Relaxed structures: P63/mmc Nb2AlC(0001) on Pnma CaSc2O4(100)

4 cells of Nb2AlC(0001) on 1 of CaSc2O4(100), with [11-20] along [010]; the film is strained by +3.5% and +1.4% in the plane and −2.1% along its normal. The learned potential PET-MAD placed the film on the substrate, for up to three pairs of terminations. DFT then relaxed up to 6 Å on each side of the interface, with the rest of the substrate held and the rest of the film rigid, and the same atoms of each slab alone.

The interface (8 Al, 8 C, 8 Ca, 16 Nb, 32 O and 16 Sc atoms), relaxed in r2SCAN+rVV10:
88
Lattice="3.1395 0 0 0 11.1033 0 0 0 44.8" pbc="T T F"
Ca 2.359 9.276 6.698
O 0.787 7.644 6.836
O 0.787 10.876 7.4
O 2.355 4.758 8.006
Sc 2.355 6.735 7.995
Sc 2.354 1.167 8.104
O 0.785 2.292 8.571
O 2.356 8.765 8.96
Sc 0.786 4.314 9.2
O 0.788 6.429 9.454
Sc 0.787 9.883 9.548
O 2.355 0.263 9.876
O 2.354 3.622 10.674
Ca 0.784 1.822 11.041
Ca 2.356 7.175 11.077
O 0.785 9.201 11.464
O 0.785 5.813 12.238
O 2.355 0.845 12.655
Sc 2.355 4.363 12.656
Sc 2.355 9.858 12.742
O 0.785 3.153 13.214
O 2.355 7.95 13.606
Sc 0.785 1.245 14.078
Sc 0.785 6.74 14.164
O 0.785 10.259 14.164
O 2.355 5.29 14.582
O 2.355 1.916 15.372
Ca 0.785 3.852 15.712
Ca 2.355 9.404 15.818
O 0.785 7.467 16.159
O 0.785 10.842 16.949
Sc 2.355 1.189 17.366
O 2.355 4.707 17.366
Sc 2.355 6.797 17.453
O 0.785 2.398 17.925
O 2.355 8.705 18.316
Sc 0.785 4.306 18.788
O 0.785 6.396 18.875
Sc 0.785 9.915 18.875
O 2.355 0.261 19.293
O 2.354 3.595 20.03
Ca 0.784 1.631 20.432
Ca 2.353 7.347 20.483
O 0.783 9.22 20.902
O 0.782 5.798 21.584
Sc 2.352 4.349 21.926
O 2.351 0.823 22.147
Sc 2.351 9.808 22.374
O 0.782 3.124 22.538
O 2.352 7.826 22.913
Sc 0.782 6.72 23.445
Sc 0.78 1.143 23.518
O 0.781 10.281 23.652
O 2.352 5.264 23.83
Ca 0.782 3.858 24.68
O 2.349 1.947 24.878
Nb 2.347 1.854 26.96
Nb 0.777 10.076 27.041
Nb 2.346 7.242 27.189
Nb 0.776 4.59 27.398
C 0.777 0.863 28.145
C 2.346 9.19 28.192
C 2.346 3.581 28.428
C 0.776 6.472 28.427
Nb 2.346 11.051 29.426
Nb 0.776 2.615 29.529
Nb 0.776 8.341 29.506
Nb 2.346 5.514 29.638
Al 2.344 1.771 31.76
Al 0.775 4.546 31.76
Al 2.344 7.322 31.76
Al 0.775 10.098 31.76
Nb 0.779 2.705 33.951
Nb 2.349 5.481 33.951
Nb 0.779 8.257 33.951
Nb 2.349 11.033 33.951
C 0.777 0.857 35.161
C 2.347 3.633 35.161
C 0.777 6.408 35.161
C 2.347 9.184 35.161
Nb 2.348 1.784 36.373
Nb 0.778 4.56 36.373
Nb 2.348 7.335 36.373
Nb 0.778 10.111 36.373
Al 0.784 2.711 38.544
Al 2.354 5.487 38.544
Al 0.784 8.263 38.544
Al 2.354 11.039 38.544

The strained slab of P63/mmc Nb2AlC(0001) alone (8 Al, 8 C and 16 Nb atoms), relaxed in r2SCAN+rVV10:
32
Lattice="3.1395 0 0 0 11.1033 0 0 0 25.6" pbc="T T F"
Nb 2.365 1.65 7.097
Nb 0.796 4.426 7.097
Nb 2.365 7.202 7.097
Nb 0.796 9.977 7.097
C 0.796 0.725 8.211
C 2.365 3.501 8.211
C 0.796 6.277 8.211
C 2.365 9.053 8.211
Nb 0.796 2.577 9.447
Nb 2.365 5.353 9.447
Nb 0.796 8.128 9.447
Nb 2.365 10.904 9.447
Al 2.364 1.633 11.679
Al 0.795 4.409 11.679
Al 2.364 7.185 11.679
Al 0.795 9.961 11.679
Nb 0.799 2.568 13.87
Nb 2.369 5.344 13.87
Nb 0.799 8.12 13.87
Nb 2.369 10.895 13.87
C 0.797 0.72 15.08
C 2.367 3.495 15.08
C 0.797 6.271 15.08
C 2.367 9.047 15.08
Nb 2.368 1.647 16.292
Nb 0.798 4.422 16.292
Nb 2.368 7.198 16.292
Nb 0.798 9.974 16.292
Al 0.804 2.574 18.463
Al 2.374 5.35 18.463
Al 0.804 8.126 18.463
Al 2.374 10.902 18.463

The interface (8 Al, 8 C, 8 Ca, 16 Nb, 32 O and 16 Sc atoms), relaxed in r2SCAN+rVV10:
88
Lattice="3.1395 0 0 0 11.1033 0 0 0 44.8" pbc="T T F"
Ca 2.359 9.276 6.783
O 0.787 7.644 6.921
O 0.787 10.876 7.485
O 2.355 4.758 8.091
Sc 2.355 6.735 8.08
Sc 2.354 1.167 8.189
O 0.785 2.292 8.656
O 2.356 8.765 9.046
Sc 0.786 4.314 9.285
O 0.788 6.429 9.539
Sc 0.787 9.883 9.633
O 2.355 0.263 9.961
O 2.354 3.622 10.759
Ca 0.784 1.822 11.126
Ca 2.356 7.175 11.162
O 0.785 9.201 11.549
O 0.785 5.813 12.323
O 2.355 0.845 12.741
Sc 2.355 4.363 12.741
Sc 2.355 9.858 12.827
O 0.785 3.153 13.299
O 2.355 7.95 13.691
Sc 0.785 1.245 14.163
Sc 0.785 6.74 14.249
O 0.785 10.259 14.249
O 2.355 5.29 14.667
O 2.355 1.916 15.457
Ca 0.785 3.852 15.797
Ca 2.355 9.404 15.903
O 0.785 7.467 16.244
O 0.785 10.842 17.034
Sc 2.355 1.189 17.452
O 2.355 4.707 17.451
Sc 2.355 6.797 17.538
O 0.785 2.398 18.01
O 2.355 8.705 18.402
Sc 0.785 4.306 18.873
O 0.785 6.396 18.96
Sc 0.785 9.915 18.96
O 2.355 0.261 19.378
O 2.355 3.616 20.141
Ca 0.786 1.661 20.477
Ca 2.355 7.324 20.586
O 0.786 9.2 20.966
O 0.786 5.797 21.721
Sc 2.356 4.362 22.07
O 2.356 0.867 22.167
Sc 2.356 9.819 22.405
O 0.786 3.16 22.682
O 2.356 7.837 23.012
Sc 0.787 1.191 23.512
Sc 0.786 6.738 23.591
O 0.786 10.324 23.639
O 2.356 5.234 24.028
O 2.357 1.992 24.902
Ca 0.786 3.845 24.92
Al 2.361 8.262 26.566
Al 2.358 1.833 26.713
Al 0.791 6.213 26.793
Al 0.791 10.421 26.773
Nb 0.79 2.955 28.803
Nb 2.361 0.163 28.957
Nb 2.361 5.801 28.962
Nb 0.791 8.532 28.977
C 2.36 3.893 30.035
C 0.791 1.16 30.095
C 0.791 6.694 30.188
C 2.361 9.466 30.183
Nb 2.361 2.094 31.298
Nb 0.791 4.803 31.305
Nb 2.361 7.615 31.378
Nb 0.791 10.421 31.367
Al 2.361 0.238 33.54
Al 0.791 3.014 33.54
Al 2.361 5.79 33.54
Al 0.791 8.566 33.54
Nb 2.361 2.079 35.741
Nb 0.791 4.855 35.741
Nb 2.361 7.631 35.741
Nb 0.791 10.407 35.741
C 0.789 1.15 36.93
C 2.359 3.926 36.93
C 0.789 6.702 36.93
C 2.359 9.478 36.93
Nb 2.358 0.223 38.083
Nb 0.788 2.999 38.083
Nb 2.358 5.775 38.083
Nb 0.788 8.551 38.083

The strained slab of P63/mmc Nb2AlC(0001) alone (8 Al, 8 C and 16 Nb atoms), relaxed in r2SCAN+rVV10:
32
Lattice="3.1395 0 0 0 11.1033 0 0 0 25.6" pbc="T T F"
Al 2.363 2.097 7.133
Al 0.793 4.873 7.133
Al 2.363 7.649 7.133
Al 0.793 10.425 7.133
Nb 2.361 0.256 9.315
Nb 0.792 3.032 9.315
Nb 2.361 5.808 9.315
Nb 0.792 8.584 9.315
C 0.792 1.187 10.525
C 2.361 3.963 10.525
C 0.792 6.739 10.525
C 2.361 9.515 10.525
Nb 2.361 2.117 11.728
Nb 0.791 4.893 11.728
Nb 2.361 7.669 11.728
Nb 0.791 10.445 11.728
Al 2.359 0.277 13.922
Al 0.789 3.053 13.922
Al 2.359 5.829 13.922
Al 0.789 8.605 13.922
Nb 2.359 2.118 16.123
Nb 0.789 4.894 16.123
Nb 2.359 7.67 16.123
Nb 0.789 10.446 16.123
C 0.788 1.189 17.312
C 2.357 3.965 17.312
C 0.788 6.741 17.312
C 2.357 9.516 17.312
Nb 2.356 0.262 18.465
Nb 0.786 3.038 18.465
Nb 2.356 5.814 18.465
Nb 0.786 8.589 18.465
